Computed properties of Cs3SO4F (P-43m)

This crystal was built from Cs3TeO4F (P-43m; itself a constructed crystal) by replacing Te by S.

HSE06: hybrid DFT (our DFT code), gave the structure
r2SCAN: meta-GGA DFT (our DFT code), relaxed for itself
SevenNet-0: machine-learned potential, relaxed for itself
mBJ: DFT with a model potential (VASP), at the HSE06 geometry

Computing times, on virtual CPUs of a shared AMD EPYC server
Method | k-points | One run
HSE06 (our DFT code) | 5×5×5 | 49 s on 2 CPUs
r2SCAN (our DFT code) | 5×5×5 | 36 s on 1 CPU
mBJ (VASP) | 5×5×5 | not given
DD-RSH-CAM (VASP) | 3×3×3 | not given
HSE06+BSE (VASP) | 4×4×4 | not given
SevenNet-0 | n/a | under 1 s on 1 CPU
One run is the wall time to compute the 9-atom cell from scratch, at fixed geometry with those k-points, plus any analysis of its bands, orbitals and charges, which differs between methods. One run of DD-RSH-CAM (VASP) leaves out the run for its permittivity. The time of a method with +BSE in its name includes its semilocal bands and screening, but not the run whose gap it borrows.

The formation energy's elemental references include the S8 molecule.

The crystal is cubic, P-43m (No. 215), with a = 5.977 Å. Its sites are O 4e (0.143, 0.143, 0.143); F 1b (1/2, 1/2, 1/2); S 1a (0, 0, 0); Cs 3c (0, 1/2, 1/2). Cs has 2 F at 2.99 and 4 O at 3.14 Å; S has 4 O at 1.48 Å.

At 0 K, HSE06 finds no imaginary vibration at the zone centre, though PBEsol in the program VASP finds a vibration that is very soft or unstable.

Property | Method and value
Band gap (eV) | HSE06 gives 6.12, r2SCAN gives 5.19, mBJ gives 7.47
Formation energy (eV/atom) | HSE06 gives −2.081, r2SCAN gives −2.193, SevenNet-0 gives −2.046
Volume per atom (Å³) | HSE06 gives 23.72, r2SCAN gives 23.25, SevenNet-0 gives 23.84
Bulk modulus (GPa) | SevenNet-0 gives 24
Harmonic-mean electron mass (m_e) | r2SCAN gives 0.469, mBJ gives 0.987
Shear modulus (GPa) | SevenNet-0 gives 10
Debye temperature from elasticity (K) | SevenNet-0 gives 188
Highest TO phonon at Γ (cm⁻¹) | HSE06 gives 1109, r2SCAN gives 1082, SevenNet-0 gives 993

In HSE06 the gap is direct. Excitons were added by the Bethe-Salpeter equation (HSE06+BSE, in VASP), on PBEsol bands moved rigidly to the gap of HSE06. In tests, such excitons' binding energies lay up to 35% above those of published calculations. The ions are held still. In a polar crystal their screening weakens the real binding, at times severalfold if it is well under 1 eV. The equation's k-mesh and limited bands can put its refractive index 5% off, or 10% near the absorption edge. HSE06's gap is often 1 to 3 eV too narrow in a wide-gap crystal, and about 1 eV in a thin film, which puts the excitons too low by as much, and an index up to 15% too high. In HSE06+BSE, the lowest direct exciton's binding energy is 1.22 eV and the mean refractive index at 589 nm is 1.63. The binding energy counts from the smallest direct gap, and that exciton is dark or weak.